Relaxed structures from a DFT study of interstitial O in a stack of amorphous Ta2O5 between TiN(001) electrodes

They can include metastable forms and reference structures, such as a clean host or a free molecule. Learned potentials proposed many of the starting structures, and made any amorphous part.

A periodic cell (N65O101Ta40Ti65), relaxed in r2SCAN:
271
Lattice="10.79 0 0 0 10.79 0 -0.1678 -0.109 26.7477" pbc="T T T"
Ti 10.097 0.866 0.024
N 1.4 1.35 0.002
N 3.063 3.813 0.005
Ti 5.124 4.247 0.001
N 7.202 4.654 0.039
N 0.581 5.481 0.019
Ti 6.712 6.646 0.026
Ti 0.122 7.551 0.002
Ti 8.453 9.279 0.013
Ti 1.781 10.142 0.048
Ti 5.958 0.057 0.063
N 8.038 0.493 0.057
Ti 7.636 2.569 0.063
N 4.723 6.281 0.051
Ti 4.258 8.433 0.056
N 3.869 10.474 0.095
Ti 9.686 3.016 2.017
Ti 8.876 7.113 1.97
Ti 2.186 7.968 2.041
Ti 6.363 8.818 2.006
N 5.962 0.083 2.145
N 10.104 0.932 2.103
Ti 1.387 1.364 2.14
N 3.469 1.757 2.099
Ti 5.569 2.131 2.082
N 7.622 2.567 2.128
N 0.982 3.421 2.075
Ti 3.064 3.812 2.138
N 5.143 4.209 2.084
Ti 7.215 4.634 2.12
N 9.287 5.069 2.095
Ti 0.569 5.487 2.095
N 2.638 5.891 2.1
Ti 4.707 6.279 2.112
N 6.796 6.724 2.05
N 0.125 7.562 2.079
N 4.289 8.394 2.117
N 8.445 9.211 2.065
Ti 10.509 9.651 2.09
N 1.784 10.076 2.095
Ti 3.849 10.502 2.147
Ti 8.042 0.506 2.155
N 1.983 8.097 4.006
N 4.912 6.172 4.075
Ti 4.367 8.451 4.111
Ti 10.104 0.931 4.243
N 1.388 1.342 4.231
N 5.555 2.148 4.24
Ti 7.639 2.563 4.213
N 9.7 3.003 4.2
Ti 0.972 3.406 4.231
N 3.05 3.845 4.227
Ti 5.14 4.196 4.226
N 7.23 4.639 4.204
Ti 2.629 5.924 4.212
Ti 6.822 6.737 4.192
N 8.859 7.143 4.184
Ti 0.101 7.577 4.172
N 6.367 8.796 4.228
Ti 8.433 9.215 4.2
Ti 1.774 10.06 4.194
Ti 5.975 0.089 4.277
N 8.041 0.497 4.252
Ti 3.482 1.719 4.261
Ti 9.298 5.067 4.263
N 0.583 5.501 4.254
N 10.492 9.644 4.261
N 3.889 10.437 4.285
O 3.486 7.269 5.284
Ti 1.39 1.319 6.326
Ti 3.034 3.801 6.319
N 5.13 4.268 6.321
Ti 7.221 4.667 6.283
N 9.273 5.07 6.343
N 1.819 10.028 6.35
N 5.988 0.088 6.41
Ti 8.054 0.49 6.35
N 10.117 0.914 6.387
N 3.471 1.756 6.375
Ti 5.584 2.148 6.416
N 7.636 2.578 6.355
Ti 9.681 2.993 6.361
N 0.961 3.398 6.372
Ti 0.528 5.493 6.418
Ti 4.749 6.354 6.359
N 6.785 6.741 6.366
Ti 8.849 7.15 6.36
N 0.156 7.56 6.364
Ti 2.195 7.993 6.448
Ti 6.402 8.827 6.434
N 8.457 9.215 6.403
Ti 3.9 10.477 6.438
N 2.531 5.745 6.547
Ti 10.528 9.61 6.463
N 4.442 8.561 6.75
Ti 5.131 4.305 8.347
N 7.209 4.647 8.324
N 1.396 1.338 8.435
Ti 3.373 1.861 8.43
Ti 7.707 2.649 8.434
N 3.034 3.811 8.406
Ti 9.216 5.054 8.398
N 2.223 7.957 8.443
Ti 6.136 0.083 8.508
N 8.074 0.529 8.498
Ti 10.092 0.979 8.489
N 5.578 2.199 8.499
N 9.7 2.995 8.478
Ti 0.95 3.334 8.468
Ti 2.671 5.839 8.48
N 4.715 6.298 8.473
Ti 6.807 6.718 8.526
N 8.863 7.131 8.458
Ti 0.141 7.52 8.514
N 10.509 9.634 8.513
Ti 1.789 10.053 8.457
N 0.558 5.442 8.608
N 6.437 8.795 8.569
Ti 8.425 9.161 8.594
N 3.902 10.516 8.586
Ti 4.386 8.28 8.655
O 4.848 4.106 10.376
O 3.609 1.745 10.468
O 9.339 5.097 10.535
O 6.703 6.188 10.456
O 1.813 10.019 10.538
O 5.846 0.326 10.559
Ta 5.704 2.288 10.559
O 0.251 7.501 10.626
Ta 10.665 9.479 10.576
Ta 3.661 10.593 10.578
O 10.395 0.794 10.677
O 7.378 3.215 10.692
O 0.858 3.426 10.681
Ta 0.5 5.56 10.71
O 4.29 8.731 10.723
O 8.669 9.222 10.708
O 2.514 5.649 10.754
Ta 7.721 5.214 11.59
Ta 4.074 5.089 11.77
Ta 0.423 2.022 11.918
O 4.52 6.76 12.38
O 8.225 6.979 12.357
O 5.416 2.068 12.465
O 6.025 4.652 12.623
O 0.161 5.299 12.626
O 10.323 9.332 12.592
O 4.275 10.583 12.567
O 1.479 0.666 12.67
Ta 8.314 8.809 12.681
Ta 4.303 8.591 12.807
O 6.349 9.192 12.787
O 9.728 2.509 12.96
O 2.427 8.798 12.985
O 8.018 0.16 13.143
O 3.381 4.068 13.103
Ta 6.064 0.489 13.248
O 1.218 3.146 13.621
O 8.361 4.565 13.556
Ta 1.085 9.909 13.885
Ta 10.384 4.238 14.09
O 7.092 2.216 14.267
Ta 6.593 4.18 14.444
O 8.676 8.53 14.543
O 10.375 0.255 14.578
O 4.462 8.198 14.647
Ta 8.801 1.219 14.707
Ta 2.698 3.816 14.93
O 6.101 6.011 14.898
O 0.513 8.398 14.949
O 5.527 0.063 14.964
O 9.958 5.926 15.068
O 4.904 3.608 15.279
O 2.111 10.516 15.344
O 3.344 5.613 15.35
O 9.49 2.922 15.515
O 0.933 4.252 15.687
Ta 9.84 7.594 15.769
O 2.883 2.186 15.857
Ta 4.685 6.828 15.937
O 7.89 0.266 15.996
O 7.163 4.151 16.425
Ta 6.072 10.586 16.832
Ta 2.161 0.773 16.95
O 8.114 7.36 16.857
O 0.506 1.596 16.952
O 5.446 8.723 16.987
O 5.789 1.696 17.216
Ta 10.366 3.346 17.328
Ta 5.518 3.502 17.333
O 3.331 7.346 17.296
O 5.659 5.847 17.443
O 9.271 4.946 17.543
O -0.051 7.76 17.535
O 4.091 10.694 17.47
Ta 7.61 5.852 17.72
O 3.682 3.841 17.764
O 1.876 9.745 17.895
Ta 3.676 8.886 18.233
O 1.002 4.048 18.289
O 10.075 10.229 18.443
O 7.224 10.435 18.365
O 9.507 2.626 18.796
O 2.332 1.564 18.855
Ta 0.451 8.78 19.038
O 6.104 3.696 19.11
Ta 2.57 3.742 19.298
O 7.787 6.387 19.528
O 2.43 8.179 19.727
O 4.969 8.901 19.653
Ta 8.597 10.331 19.666
O 2.756 5.415 19.986
O 9.42 8.554 19.994
O 0.367 7.071 20.268
O 6.03 1.054 20.372
O 1.038 10.361 20.363
O 3.845 2.815 20.499
O 9.744 4.815 20.522
Ta 2.127 0.96 20.719
O 9.229 0.959 20.724
Ta 9.295 6.621 20.702
Ta 9.421 2.901 20.778
O 1.222 2.954 20.801
Ta 5.726 2.879 20.95
O 7.371 9.578 20.942
Ta 5.54 10.078 20.997
O 3.667 0.034 21.107
O 7.679 3.154 21.132
Ta 2.175 6.852 21.238
O 5.608 4.526 22.064
O 3.822 6.511 22.12
O 1.117 5.426 22.224
O 8.876 6.815 22.473
O 1.505 1.325 22.61
O 9.997 2.989 22.634
O 5.51 1.967 22.673
O 1.847 8.076 22.653
O 5.446 9.233 22.661
O 10.333 9.818 22.721
Ta 1.359 3.65 22.787
O 3.123 3.915 23.028
Ta 4.647 5.354 23.422
Ta 0.455 0.113 23.7
O 5.873 6.683 24.193
O 7.876 8.553 24.45
Ta 5.388 1.91 24.534
Ta 9.007 6.949 24.474
Ta 5.894 8.768 24.476
Ta 9.331 3.023 24.611
O 0.679 3.418 24.599
O 9.016 4.993 24.566
O 2.83 6.035 24.642
O 0.052 7.391 24.627
Ta 2.096 7.801 24.558
O 5.856 -0.032 24.75
O 9.921 1.053 24.689
O 7.495 2.474 24.672
O 5.108 3.945 24.735
O 3.96 8.45 24.733
O 1.609 9.813 24.74
O 3.575 1.597 24.77
N 8.673 7.041 26.596
N 6.169 8.66 26.613
Ti 3.256 1.616 26.672
N 5.397 2.032 26.721
N 9.537 2.897 26.651
Ti 0.901 3.351 26.699
Ti 9.098 4.973 26.711
Ti 2.527 5.719 26.731
N 2.041 7.866 26.673
N 10.326 9.538 26.719

A periodic cell (N65O101Ta40Ti65), relaxed in r2SCAN:
271
Lattice="10.79 0 0 0 10.79 0 -0.1678 -0.109 26.7477" pbc="T T T"
N 8.044 0.485 0.047
Ti 10.095 0.858 0.018
N 1.408 1.338 0.002
N 3.065 3.801 0.007
Ti 5.124 4.232 0.014
N 7.204 4.649 0.038
N 0.58 5.472 0.023
Ti 2.71 5.827 0.003
Ti 6.695 6.627 0.05
Ti 0.159 7.541 0.028
Ti 8.482 9.273 0.019
Ti 5.963 0.067 0.075
Ti 7.639 2.567 0.053
N 4.715 6.287 0.053
Ti 4.251 8.401 0.082
Ti 1.782 10.118 0.072
N 3.871 10.464 0.106
Ti 9.702 3.007 2.012
N 6.788 6.713 2.046
Ti 8.886 7.099 1.999
N 8.453 9.2 2.032
N 5.962 0.082 2.119
Ti 8.044 0.504 2.143
N 10.114 0.916 2.098
Ti 1.405 1.344 2.14
N 3.469 1.744 2.095
Ti 5.546 2.143 2.08
N 7.619 2.565 2.12
N 0.988 3.406 2.072
Ti 3.046 3.807 2.134
N 5.134 4.219 2.099
Ti 7.221 4.633 2.12
N 9.29 5.056 2.092
Ti 0.572 5.466 2.09
N 2.639 5.877 2.095
Ti 4.705 6.279 2.127
N 0.156 7.548 2.106
Ti 2.22 7.951 2.093
N 4.286 8.378 2.118
Ti 6.351 8.801 2.079
Ti 10.525 9.635 2.097
N 1.802 10.046 2.119
Ti 3.87 10.478 2.153
Ti 6.799 6.704 4.14
Ti 8.485 9.201 4.091
Ti 5.97 0.106 4.191
N 8.039 0.485 4.236
Ti 10.103 0.903 4.242
N 1.393 1.327 4.226
N 5.549 2.148 4.232
Ti 7.629 2.567 4.208
N 9.701 2.988 4.192
Ti 0.974 3.394 4.216
N 3.051 3.811 4.211
Ti 5.125 4.221 4.223
N 7.216 4.645 4.194
Ti 9.297 5.066 4.249
N 0.566 5.477 4.243
Ti 2.636 5.889 4.229
N 4.713 6.304 4.212
N 8.869 7.138 4.173
Ti 0.141 7.561 4.201
N 2.22 7.965 4.218
Ti 4.281 8.372 4.192
N 6.385 8.795 4.173
Ti 1.79 10.039 4.201
Ti 3.482 1.739 4.262
N 10.52 9.622 4.266
N 3.881 10.455 4.268
Ti 6.303 8.769 6.17
O 8.47 9.206 6.245
Ti 8.023 0.545 6.322
Ti 1.385 1.316 6.313
N 3.467 1.748 6.346
N 7.631 2.568 6.343
Ti 9.684 3.007 6.349
Ti 3.038 3.811 6.293
N 5.123 4.237 6.298
Ti 7.215 4.643 6.272
N 9.283 5.066 6.33
N 2.648 5.894 6.348
Ti 4.732 6.328 6.304
N 6.801 6.72 6.295
Ti 8.862 7.08 6.327
N 0.147 7.554 6.341
Ti 2.236 7.971 6.347
N 1.81 10.039 6.34
N 5.973 0.076 6.37
N 10.103 0.899 6.374
Ti 5.568 2.154 6.392
N 0.971 3.405 6.357
Ti 0.561 5.504 6.405
N 4.306 8.377 6.37
Ti 3.897 10.449 6.383
Ti 10.593 9.603 6.452
N 6.487 8.76 8.091
Ti 5.128 4.326 8.316
N 7.207 4.667 8.309
N 1.399 1.34 8.415
Ti 3.381 1.858 8.396
Ti 7.686 2.647 8.428
N 3.033 3.834 8.367
Ti 9.23 5.044 8.393
Ti 2.67 5.878 8.407
N 4.716 6.313 8.443
N 8.844 7.161 8.409
N 2.271 7.956 8.424
Ti 1.795 10.017 8.443
N 8.062 0.452 8.457
Ti 10.093 0.964 8.462
N 5.582 2.165 8.486
N 9.698 2.987 8.466
Ti 0.962 3.34 8.455
Ti 0.167 7.538 8.466
N 10.479 9.617 8.518
N 3.921 10.465 8.534
N 0.567 5.453 8.57
Ti 6.785 6.735 8.596
Ti 4.378 8.288 8.619
Ti 6.141 10.74 8.565
Ti 8.356 9.139 8.87
N 6.359 8.724 9.452
O 4.832 4.115 10.349
O 3.578 1.752 10.447
O 5.805 0.359 10.534
Ta 5.679 2.329 10.549
O 9.351 5.108 10.517
O 6.675 6.092 10.474
O 1.821 10.072 10.531
Ta 3.681 10.598 10.537
O 0.269 7.509 10.598
Ta -0.067 9.486 10.589
O 10.4 0.804 10.671
O 7.384 3.204 10.678
O 0.871 3.441 10.655
Ta 0.535 5.565 10.674
O 2.541 5.683 10.74
O 4.11 8.676 10.761
O 8.717 9.259 10.773
Ta 7.755 5.179 11.597
Ta 4.095 5.121 11.758
Ta 0.433 2.031 11.899
O 8.22 6.984 12.341
O 5.413 2.052 12.447
O 4.575 6.758 12.421
O 6.037 4.618 12.621
O 0.168 5.303 12.598
O 10.332 9.318 12.611
O 4.266 10.579 12.55
O 1.457 0.673 12.688
Ta 8.305 8.796 12.738
Ta 4.251 8.597 12.784
O 6.341 9.197 12.778
O 9.743 2.521 12.943
O 2.383 8.783 13.015
O 3.391 4.103 13.09
O 8.012 0.158 13.155
Ta 6.055 0.478 13.245
O 1.236 3.159 13.604
O 8.371 4.574 13.556
Ta 1.064 9.921 13.898
Ta 10.404 4.25 14.072
O 7.087 2.229 14.257
Ta 6.594 4.189 14.443
O 10.358 0.265 14.592
O 4.441 8.209 14.643
O 8.664 8.521 14.577
Ta 8.79 1.236 14.707
Ta 2.708 3.827 14.916
O 6.106 6.02 14.894
O 5.518 0.075 14.964
O 0.491 8.433 15.002
O 9.98 5.936 15.058
O 4.905 3.618 15.279
O 3.344 5.623 15.344
O 2.11 10.528 15.351
O 9.495 2.938 15.502
O 0.943 4.258 15.675
Ta 9.849 7.581 15.807
O 2.884 2.198 15.856
Ta 4.682 6.844 15.92
O 7.881 0.289 16
O 7.166 4.156 16.433
Ta 6.068 10.601 16.832
Ta 2.163 0.785 16.945
O 8.111 7.374 16.874
O 0.506 1.61 16.953
O 5.442 8.738 16.984
O 5.785 1.709 17.222
Ta 10.364 3.359 17.317
Ta 5.518 3.516 17.335
O 3.336 7.35 17.297
O 5.661 5.857 17.44
O 9.276 4.967 17.533
O 4.087 10.706 17.47
O -0.04 7.73 17.566
Ta 7.606 5.859 17.727
O 3.68 3.852 17.766
O 1.876 9.747 17.9
Ta 3.675 8.893 18.228
O 0.999 4.056 18.285
O 10.079 10.221 18.434
O 7.226 10.437 18.361
O 9.496 2.645 18.785
O 2.329 1.57 18.86
Ta 0.457 8.783 19.05
O 6.099 3.71 19.115
Ta 2.565 3.741 19.293
O 7.786 6.388 19.537
O 4.973 8.925 19.649
O 2.438 8.179 19.731
Ta 8.6 10.334 19.658
O 2.744 5.414 19.988
O 9.414 8.559 19.996
O 6.014 1.066 20.338
O 0.368 7.089 20.296
O 1.038 10.362 20.368
O 3.839 2.823 20.504
O 9.747 4.823 20.524
Ta 2.124 0.965 20.722
O 9.244 0.964 20.708
Ta 9.294 6.627 20.71
Ta 9.422 2.908 20.771
O 1.214 2.954 20.8
Ta 5.722 2.889 20.949
O 7.371 9.609 20.951
Ta 5.54 10.104 20.986
O 3.664 0.042 21.12
O 7.678 3.151 21.126
Ta 2.185 6.85 21.238
O 5.603 4.519 22.071
O 3.833 6.505 22.111
O 1.12 5.43 22.229
O 8.871 6.817 22.481
O 1.504 1.326 22.612
O 9.996 2.995 22.629
O 5.522 1.943 22.662
O 1.871 8.075 22.668
O 5.444 9.24 22.658
O 10.349 9.806 22.732
Ta 1.353 3.652 22.784
O 3.12 3.91 23.027
Ta 4.633 5.345 23.432
Ta 0.47 0.105 23.709
O 5.861 6.686 24.195
Ta 5.897 8.755 24.446
Ta 5.391 1.904 24.527
Ta 9.026 6.94 24.483
O 7.869 8.534 24.456
Ta 9.336 3.016 24.612
O 0.68 3.414 24.596
O 9.022 4.991 24.563
O 2.84 6.035 24.633
O 0.065 7.38 24.638
Ta 2.104 7.799 24.562
O 9.93 1.045 24.685
O 7.499 2.468 24.666
O 5.11 3.935 24.728
O 5.863 -0.046 24.762
O 3.579 1.584 24.759
O 3.97 8.45 24.758
O 1.618 9.803 24.755
N 8.683 7.032 26.594
N 6.155 8.659 26.604
Ti 3.26 1.603 26.665
N 5.4 2.019 26.708
N 9.542 2.887 26.654
Ti 0.903 3.333 26.698
Ti 9.103 4.96 26.705
N 2.054 7.853 26.7
N 10.339 9.522 26.723

A periodic cell (N65O101Ta40Ti65), relaxed in r2SCAN:
271
Lattice="10.79 0 0 0 10.79 0 -0.1678 -0.109 26.7477" pbc="T T T"
N 8.03 0.487 0.04
Ti 10.088 0.857 0.02
N 1.397 1.339 0.002
N 3.054 3.804 0.003
Ti 5.111 4.245 0.016
N 7.195 4.654 0.037
N 0.568 5.474 0.022
Ti 6.683 6.643 0.036
Ti 0.144 7.548 0.031
Ti 8.462 9.273 0.017
Ti 5.955 0.048 0.063
Ti 7.627 2.557 0.064
N 4.703 6.289 0.056
Ti 4.248 8.402 0.078
Ti 1.771 10.121 0.071
N 3.861 10.464 0.106
Ti 9.686 3.012 2.021
Ti 8.868 7.1 1.986
Ti 6.333 8.811 2.036
N 8.439 9.203 2.034
N 5.954 0.082 2.138
Ti 8.028 0.504 2.133
N 10.099 0.915 2.099
Ti 1.39 1.339 2.141
N 3.459 1.745 2.094
Ti 5.542 2.13 2.088
N 7.608 2.564 2.112
N 0.976 3.407 2.067
Ti 3.04 3.813 2.13
N 5.124 4.221 2.092
Ti 7.205 4.634 2.116
N 9.275 5.061 2.083
Ti 0.556 5.476 2.09
N 2.628 5.883 2.09
Ti 4.694 6.298 2.127
N 6.774 6.72 2.059
N 0.143 7.554 2.104
Ti 2.212 7.959 2.087
N 4.278 8.381 2.139
Ti 10.51 9.635 2.093
N 1.79 10.048 2.121
Ti 3.867 10.471 2.153
Ti 8.448 9.192 4.09
Ti 10.092 0.897 4.239
N 1.378 1.329 4.223
N 5.537 2.15 4.223
Ti 7.615 2.581 4.17
N 9.688 2.991 4.184
Ti 0.966 3.393 4.205
N 3.039 3.815 4.202
Ti 5.108 4.226 4.211
N 7.199 4.646 4.184
Ti 9.284 5.074 4.247
N 0.553 5.487 4.233
Ti 2.62 5.89 4.222
N 4.696 6.309 4.208
Ti 6.78 6.731 4.186
N 8.855 7.138 4.157
Ti 0.117 7.582 4.195
N 2.204 7.971 4.213
Ti 4.295 8.381 4.238
N 6.371 8.795 4.213
Ti 1.768 10.047 4.203
Ti 5.971 0.078 4.256
N 8.03 0.493 4.268
Ti 3.464 1.744 4.253
N 10.502 9.629 4.264
N 3.867 10.456 4.268
O 8.448 9.151 6.131
Ti 7.199 4.662 6.243
N 5.944 0.06 6.346
Ti 1.377 1.328 6.301
N 3.46 1.751 6.338
N 7.63 2.596 6.322
Ti 9.686 3.033 6.329
N 0.966 3.417 6.342
Ti 3.018 3.822 6.275
N 5.107 4.237 6.285
N 9.268 5.079 6.319
N 2.622 5.897 6.335
Ti 4.69 6.333 6.298
N 6.769 6.726 6.308
Ti 8.849 7.085 6.31
N 0.124 7.569 6.338
Ti 2.22 7.97 6.332
Ti 6.304 8.775 6.35
N 1.778 10.044 6.341
Ti 8.023 0.558 6.396
N 10.096 0.919 6.399
Ti 5.567 2.142 6.375
Ti 0.541 5.509 6.372
N 4.288 8.38 6.384
Ti 3.871 10.446 6.377
Ti 10.551 9.611 6.505
N 7.946 10.459 8.174
Ti 5.08 4.301 8.305
N 7.184 4.668 8.285
Ti 6.069 0.087 8.436
N 1.418 1.357 8.433
Ti 3.355 1.855 8.391
Ti 7.693 2.764 8.447
Ti 0.987 3.378 8.444
N 3.029 3.842 8.362
Ti 9.242 5.086 8.371
Ti 2.657 5.865 8.393
N 4.653 6.284 8.447
Ti 6.683 6.616 8.434
N 8.821 7.102 8.404
N 2.206 7.95 8.427
Ti 1.783 10.032 8.447
Ti 10.218 1.085 8.511
N 5.558 2.207 8.461
N 9.735 3.054 8.455
Ti 0.19 7.562 8.467
Ti 4.281 8.262 8.503
N 6.295 8.656 8.522
N 3.918 10.467 8.501
N 0.561 5.469 8.57
N 10.447 9.64 8.555
N 8.154 0.893 8.664
Ti 8.198 8.791 9.077
O 3.625 1.722 10.434
O 4.838 4.096 10.356
O 6.721 6.202 10.424
O 5.844 0.3 10.47
Ta 5.69 2.278 10.516
O 9.341 5.136 10.524
O 1.843 10.019 10.533
Ta 3.713 10.549 10.507
O 0.257 7.519 10.601
Ta -0.066 9.516 10.58
O 10.44 0.809 10.689
O 7.358 3.265 10.655
O 0.875 3.449 10.665
Ta 0.511 5.579 10.684
O 2.523 5.669 10.736
O 4.278 8.681 10.7
O 8.657 9.211 10.837
Ta 7.708 5.209 11.565
Ta 4.067 5.09 11.746
Ta 0.461 2.054 11.932
O 5.46 2.035 12.422
O 4.541 6.742 12.388
O 8.199 6.976 12.404
O 4.301 10.567 12.522
O 6.032 4.642 12.617
O 0.174 5.309 12.607
O 10.33 9.312 12.625
O 1.479 0.665 12.688
Ta 4.291 8.582 12.774
Ta 8.323 8.78 12.82
O 6.356 9.185 12.826
O 9.744 2.518 12.946
O 2.421 8.793 12.99
O 3.394 4.065 13.09
O 8.022 0.148 13.173
Ta 6.067 0.472 13.263
O 1.234 3.155 13.606
O 8.378 4.569 13.556
Ta 1.081 9.912 13.887
Ta 10.397 4.255 14.077
O 7.097 2.227 14.264
Ta 6.613 4.194 14.435
O 10.374 0.262 14.59
O 4.461 8.201 14.628
O 8.689 8.534 14.649
Ta 8.805 1.234 14.716
Ta 2.723 3.825 14.924
O 6.119 6.022 14.896
O 5.508 0.085 14.976
O 0.516 8.412 14.993
O 9.987 5.928 15.076
O 4.915 3.618 15.278
O 3.357 5.623 15.339
O 2.114 10.516 15.352
O 9.505 2.936 15.508
O 0.954 4.25 15.677
Ta 9.893 7.57 15.843
O 2.893 2.19 15.855
Ta 4.697 6.845 15.923
O 7.886 0.29 16.005
O 7.174 4.156 16.428
Ta 6.074 10.599 16.84
Ta 2.171 0.777 16.945
O 8.14 7.365 16.897
O 0.516 1.603 16.953
O 5.451 8.733 16.978
O 5.79 1.706 17.228
Ta 10.379 3.354 17.321
Ta 5.524 3.514 17.328
O 3.343 7.348 17.294
O 5.67 5.858 17.438
O 9.283 4.955 17.543
O 4.096 10.699 17.478
O -0.001 7.715 17.585
Ta 7.616 5.851 17.734
O 3.686 3.851 17.762
O 1.885 9.745 17.908
Ta 3.682 8.887 18.235
O 1.011 4.057 18.288
O 10.086 10.211 18.438
O 7.23 10.435 18.368
O 9.515 2.635 18.789
O 2.335 1.567 18.86
O 6.102 3.709 19.112
Ta 0.472 8.786 19.074
Ta 2.577 3.741 19.295
O 7.79 6.377 19.545
O 2.446 8.177 19.739
O 4.982 8.909 19.651
Ta 8.606 10.329 19.663
O 2.758 5.412 19.993
O 9.425 8.553 20.001
O 0.376 7.084 20.304
O 6.031 1.058 20.367
O 1.047 10.364 20.374
O 3.847 2.812 20.503
O 9.759 4.818 20.528
Ta 2.139 0.968 20.724
O 9.245 0.959 20.712
Ta 9.3 6.622 20.712
Ta 9.431 2.904 20.772
O 1.226 2.953 20.803
Ta 5.732 2.883 20.947
O 7.381 9.591 20.949
Ta 5.549 10.082 20.999
O 3.675 0.036 21.115
O 7.686 3.153 21.122
Ta 2.188 6.843 21.249
O 5.612 4.519 22.073
O 3.835 6.506 22.125
O 1.125 5.424 22.233
O 8.87 6.816 22.479
O 1.512 1.326 22.614
O 9.999 2.985 22.631
O 5.516 1.961 22.671
O 1.862 8.072 22.67
O 5.449 9.223 22.66
O 10.349 9.814 22.727
Ta 1.359 3.646 22.791
O 3.124 3.906 23.031
Ta 4.647 5.343 23.434
Ta 0.466 0.111 23.709
O 5.866 6.674 24.208
Ta 5.38 1.904 24.531
Ta 9.017 6.943 24.481
O 7.867 8.539 24.452
Ta 5.894 8.76 24.473
Ta 9.325 3.017 24.607
O 0.676 3.411 24.6
O 9.015 4.99 24.555
O 2.826 6.033 24.64
O 0.053 7.386 24.642
Ta 2.104 7.8 24.566
O 5.849 -0.04 24.75
O 9.923 1.045 24.688
O 7.493 2.47 24.672
O 5.103 3.934 24.74
O 3.961 8.447 24.748
O 3.568 1.586 24.764
O 1.608 9.807 24.756
N 8.674 7.034 26.589
N 6.156 8.654 26.619
Ti 3.251 1.605 26.67
N 5.389 2.022 26.717
N 9.528 2.888 26.651
Ti 0.895 3.333 26.699
Ti 9.088 4.964 26.694
Ti 2.529 5.718 26.744
N 2.041 7.854 26.7
N 10.33 9.525 26.723
